Relaxed surfaces of Pt7Co3Mn2 (P-3m1)

Miller indices refer to the conventional cell with roughly a = 5.4 Å, c = 6.6 Å. A slab's termination, or an adsorbate's site, needn't be the most stable one. Unless it was free, the lattice is the bulk crystal's, which may come from another functional.

A (0001) slab (6 Co, 4 Mn and 14 Pt atoms, net moment 30.8 μB), relaxed in RPBE:
24
Lattice="5.4885 0 0 -2.7443 4.7532 0 0 0 25.5873" pbc="T T F"
Pt 0 1.609 7.196
Mn 2.744 1.584 7.216
Pt -1.351 3.949 7.196
Pt 1.351 3.949 7.196
Pt 0 0 9.36
Co -1.317 2.408 9.426
Co 1.317 2.408 9.426
Co 0 4.69 9.426
Pt 1.381 0.797 11.594
Pt 4.108 0.797 11.594
Pt 2.744 3.159 11.594
Mn 0 3.169 11.696
Mn 2.744 1.584 13.891
Pt 0 1.595 13.994
Pt -1.363 3.956 13.994
Pt 1.363 3.956 13.994
Pt 0 0 16.227
Co 2.744 0.063 16.162
Co 1.427 2.345 16.162
Co 4.062 2.345 16.162
Pt 1.393 0.804 18.391
Pt 4.095 0.804 18.391
Pt 2.744 3.144 18.391
Mn 0 3.169 18.372

A (0001) slab with O added as an adsorbate (18 Co, 12 Mn, 1 O and 42 Pt atoms, net moment 91.9 μB), relaxed in RPBE with the first 36 atoms held:
73
Lattice="0 9.5064 0 -8.2328 4.7532 0 0 0 25.5873" pbc="T T F"
Pt 0 1.609 5.946
Pt -6.84 3.949 5.946
Pt -4.137 3.949 5.946
Pt -1.351 3.949 5.946
Pt -2.744 6.362 5.946
Pt -6.882 8.702 5.946
Pt -4.095 8.702 5.946
Pt -1.393 8.702 5.946
Pt -5.489 11.115 5.946
Mn -2.744 1.584 5.966
Mn -5.489 6.338 5.966
Mn 0 6.338 5.966
Pt 0 0 8.11
Pt -2.744 4.753 8.11
Pt -5.489 9.506 8.11
Co -4.171 2.408 8.176
Co -1.317 2.408 8.176
Co -5.489 4.69 8.176
Co 0 4.69 8.176
Co -6.915 7.161 8.176
Co -4.062 7.161 8.176
Co -1.427 7.161 8.176
Co -2.744 9.443 8.176
Co -6.806 11.915 8.176
Pt -1.381 0.797 10.344
Pt -2.744 3.159 10.344
Pt -6.852 5.55 10.344
Pt -4.125 5.55 10.344
Pt -1.363 5.55 10.344
Pt -5.489 7.912 10.344
Pt 0 7.912 10.344
Pt -6.869 10.304 10.344
Pt -4.108 10.304 10.344
Mn -5.489 3.169 10.446
Mn 0 3.169 10.446
Mn -2.744 7.922 10.446
Mn -2.748 1.587 12.642
Mn -5.488 6.333 12.642
Mn -8.229 11.093 12.642
Pt -0.002 1.595 12.744
Pt -6.851 3.956 12.75
Pt -1.361 3.958 12.744
Pt -2.741 6.348 12.744
Pt -6.868 8.707 12.744
Pt -4.108 8.707 12.744
Pt -1.382 8.711 12.744
Pt -4.125 3.956 12.75
Pt -5.488 11.101 12.75
Co -4.079 2.355 14.932
Co -1.429 2.352 14.912
Co -5.488 4.797 14.931
Co -6.81 7.092 14.912
Co -4.166 7.092 14.912
Co -1.314 7.105 14.912
Co -8.225 9.568 14.912
Co -2.751 9.568 14.912
Co -6.898 11.861 14.931
Pt -0.001 0.001 14.968
Pt -2.742 4.753 14.968
Pt -5.488 9.505 14.968
Pt -1.392 0.804 17.13
Pt -2.753 3.145 17.128
Pt -6.834 5.548 17.128
Pt -4.141 5.548 17.128
Pt -1.35 5.556 17.13
Mn -8.231 7.921 17.122
Pt -5.487 7.898 17.13
Mn -2.743 7.921 17.122
Pt -6.875 10.319 17.128
Pt -4.1 10.318 17.128
Pt -8.221 12.651 17.128
Mn -5.495 3.172 17.552
O -5.468 3.157 19.158

A (0001) slab (18 Co, 12 Mn and 42 Pt atoms, net moment 93.4 μB), relaxed in RPBE with the first 36 atoms held:
72
Lattice="0 9.5064 0 -8.2328 4.7532 0 0 0 25.5873" pbc="T T F"
Pt 0 1.609 5.946
Pt -6.84 3.949 5.946
Pt -4.137 3.949 5.946
Pt -1.351 3.949 5.946
Pt -2.744 6.362 5.946
Pt -6.882 8.702 5.946
Pt -4.095 8.702 5.946
Pt -1.393 8.702 5.946
Pt -5.489 11.115 5.946
Mn -2.744 1.584 5.966
Mn -5.489 6.338 5.966
Mn 0 6.338 5.966
Pt 0 0 8.11
Pt -2.744 4.753 8.11
Pt -5.489 9.506 8.11
Co -4.171 2.408 8.176
Co -1.317 2.408 8.176
Co -5.489 4.69 8.176
Co 0 4.69 8.176
Co -6.915 7.161 8.176
Co -4.062 7.161 8.176
Co -1.427 7.161 8.176
Co -2.744 9.443 8.176
Co -6.806 11.915 8.176
Pt -1.381 0.797 10.344
Pt -2.744 3.159 10.344
Pt -6.852 5.55 10.344
Pt -4.125 5.55 10.344
Pt -1.363 5.55 10.344
Pt -5.489 7.912 10.344
Pt 0 7.912 10.344
Pt -6.869 10.304 10.344
Pt -4.108 10.304 10.344
Mn -5.489 3.169 10.446
Mn 0 3.169 10.446
Mn -2.744 7.922 10.446
Mn -2.744 1.584 12.631
Mn -5.489 6.338 12.631
Mn 0 6.338 12.631
Pt 0 1.594 12.746
Pt -6.852 3.956 12.747
Pt -4.125 3.956 12.747
Pt -1.364 3.956 12.747
Pt -2.745 6.347 12.746
Pt -6.869 8.71 12.746
Pt -4.108 8.71 12.747
Pt -1.381 8.709 12.746
Pt -5.489 11.101 12.747
Co -4.048 2.337 14.904
Co -1.439 2.339 14.906
Co -5.489 4.833 14.904
Co 0 4.83 14.906
Co -6.795 7.091 14.905
Co -4.182 7.091 14.906
Co -1.306 7.092 14.905
Co -2.745 9.583 14.906
Co -6.93 11.843 14.904
Pt -0.003 0.001 14.979
Pt -2.743 4.754 14.979
Pt -5.489 9.505 14.979
Pt -1.393 0.804 17.142
Pt -2.744 3.145 17.139
Mn -5.489 3.169 17.123
Mn 0 3.169 17.128
Pt -6.841 5.558 17.139
Pt -4.137 5.558 17.139
Pt -1.352 5.557 17.141
Pt -5.489 7.899 17.141
Mn -2.745 7.922 17.128
Pt -0.001 7.899 17.139
Pt -6.882 10.31 17.139
Pt -4.096 10.31 17.139
